Relaxed surfaces of S3AlGa (P-3m1)

Miller indices refer to the conventional cell with roughly a = 3.5 Å, c = 17.6 Å. A slab's termination, or an adsorbate's site, needn't be the most stable one. Unless it was free, the lattice is the bulk crystal's, which may come from another functional.

A (0001) slab (2 Al, 2 Ga and 6 S atoms), relaxed in r2SCAN+rVV10:
10
Lattice="3.5682 0 0 -1.7841 3.0901 0 0 0 28.8262" pbc="T T F"
S 0 2.06 6.97
Al 0 0 8.069
S 1.784 1.03 9.566
Ga 1.784 1.03 11.756
S 0 2.06 12.806
S 1.784 1.03 16.021
Ga 0 2.06 17.07
S 0 2.06 19.26
Al 0 0 20.757
S 1.784 1.03 21.856

A (0001) slab (4 Al, 4 Ga and 12 S atoms), relaxed in r2SCAN+rVV10 with the first 10 atoms held:
20
Lattice="3.5682 0 0 -1.7841 3.0901 0 0 0 46.9097" pbc="T T F"
S 1.784 1.03 16.021
Ga 0 2.06 17.07
S 0 2.06 19.26
Al 0 0 20.757
S 1.784 1.03 21.856
S 0 2.06 25.053
Al 0 0 26.153
S 1.784 1.03 27.649
Ga 1.784 1.03 29.84
S 0 2.06 30.889
S 0 2.06 6.97
Al 0 0 8.069
S 1.784 1.03 9.566
Ga 1.784 1.03 11.756
S 0 2.06 12.806
S 1.784 1.03 34.104
Ga 0 2.06 35.153
S 0 2.06 37.344
Al 0 0 38.84
S 1.784 1.03 39.94
